Relaxed point defects in MnNi3 (Pm-3m)

Each is one defect in a periodic cell, named by the atoms that it adds and removes. Nearby atoms may have rearranged, and its site needn't be the most stable one. Unless it was free, the lattice is the bulk crystal's, which may come from another functional.

One Mn vacancy (Mn15Ni48, net moment 87 μB), relaxed in r2SCAN:
63
Lattice="-7.0971 -7.0971 0 0 7.0971 7.0971 -7.0971 0 -7.0971" pbc="T T T"
Ni -7.097 -1.741 -5.356
Ni -5.356 0 -5.356
Ni -8.867 -1.77 -3.553
Ni -5.327 -1.77 -3.553
Ni -8.867 1.77 -3.553
Ni -5.327 1.77 -3.553
Mn -10.646 -3.549 -3.549
Mn -7.097 -3.549 -3.549
Mn -7.097 0 -3.548
Mn -3.549 0 -3.549
Ni -8.867 -3.553 -1.77
Ni -5.327 -3.553 -1.77
Ni -10.65 -1.77 -1.77
Ni -7.097 -1.773 -1.773
Ni -3.545 -1.77 -1.77
Ni -8.87 0 -1.773
Ni -5.324 0 -1.773
Ni -10.65 1.77 -1.77
Ni -7.097 1.773 -1.773
Ni -3.545 1.77 -1.77
Ni -8.867 3.553 -1.77
Ni -5.327 3.553 -1.77
Ni -7.097 -5.356 -1.741
Ni -1.741 0 -1.741
Ni -5.356 -5.356 0
Mn -7.097 -3.548 0
Mn -3.549 -3.549 0
Ni -8.87 -1.773 0
Ni -5.324 -1.773 0
Ni -1.741 -1.741 0
Mn -10.645 0 0
Mn -7.097 0 0
Mn -3.549 0 0
Ni -1.741 1.741 0
Ni -8.87 1.773 0
Ni -5.324 1.773 0
Mn -7.097 3.548 0
Mn -3.549 3.549 0
Ni -5.356 5.356 0
Ni -1.741 0 1.741
Ni 0 1.741 1.741
Ni -8.867 -3.553 1.77
Ni -5.327 -3.553 1.77
Ni -10.65 -1.77 1.77
Ni -7.097 -1.773 1.773
Ni -3.545 -1.77 1.77
Ni -8.87 0 1.773
Ni -5.324 0 1.773
Ni -10.65 1.77 1.77
Ni -7.097 1.773 1.773
Ni -3.545 1.77 1.77
Ni -8.867 3.553 1.77
Ni -5.327 3.553 1.77
Mn -7.097 0 3.548
Mn -3.549 0 3.549
Mn -3.549 3.549 3.549
Mn 0 3.549 3.549
Ni -8.867 -1.77 3.553
Ni -5.327 -1.77 3.553
Ni -8.867 1.77 3.553
Ni -5.327 1.77 3.553
Ni -5.356 0 5.356
Ni 0 5.356 5.356

One Ni vacancy (Mn16Ni47, net moment 90.7 μB), relaxed in r2SCAN:
63
Lattice="-7.0971 -7.0971 0 0 7.0971 7.0971 -7.0971 0 -7.0971" pbc="T T T"
Ni -12.389 -3.562 -5.323
Ni -7.097 -1.754 -5.323
Ni -12.389 -5.323 -3.562
Mn -7.097 0.043 -3.592
Mn -10.628 -3.544 -3.544
Mn -7.097 -3.546 -3.546
Ni -12.427 -1.783 -3.547
Ni -8.864 -1.766 -3.547
Ni -5.33 -1.766 -3.547
Ni -7.097 -5.323 -1.754
Ni -12.427 -3.547 -1.783
Ni -8.864 -3.547 -1.766
Ni -5.33 -3.547 -1.766
Ni -10.646 -1.774 -1.774
Ni -7.097 -1.774 -1.774
Ni -3.549 -1.774 -1.774
Ni -12.427 -0.001 -1.766
Ni -8.864 -0.001 -1.783
Ni -5.33 -0.001 -1.783
Ni -1.767 -0.001 -1.766
Ni -7.097 1.774 -1.794
Ni -3.549 1.774 -1.774
Mn -7.097 -3.592 0.043
Ni -12.427 -1.766 -0.001
Ni -8.864 -1.783 -0.001
Ni -5.33 -1.783 -0.001
Ni -1.767 -1.766 -0.001
Mn -10.628 -0.005 -0.005
Mn -7.097 -0.002 -0.002
Mn -3.566 -0.005 -0.005
Mn 0 0.043 0.043
Ni -12.389 1.774 0.013
Ni -8.861 1.774 -0.005
Ni -5.333 1.774 -0.005
Ni -1.805 1.774 0.013
Mn -10.628 3.553 -0.005
Mn -7.097 3.551 -0.002
Mn -3.566 3.553 -0.005
Ni -7.097 -1.794 1.774
Ni -3.549 -1.774 1.774
Ni -12.389 0.013 1.774
Ni -8.861 -0.005 1.774
Ni -5.333 -0.005 1.774
Ni -1.805 0.013 1.774
Ni -10.632 1.774 1.774
Ni -7.097 1.774 1.774
Ni -3.562 1.774 1.774
Ni -1.805 3.535 1.774
Ni -8.861 3.554 1.774
Ni -5.333 3.554 1.774
Ni -3.549 5.323 1.774
Ni -1.805 1.774 3.535
Mn 0 3.505 3.505
Ni -1.767 5.314 3.55
Mn -10.628 -0.005 3.553
Mn -7.097 -0.002 3.551
Mn -3.566 -0.005 3.553
Ni -8.861 1.774 3.554
Ni -5.333 1.774 3.554
Mn -3.566 3.553 3.553
Ni -3.549 1.774 5.323
Ni -1.767 3.55 5.314
Ni 0 5.323 5.323
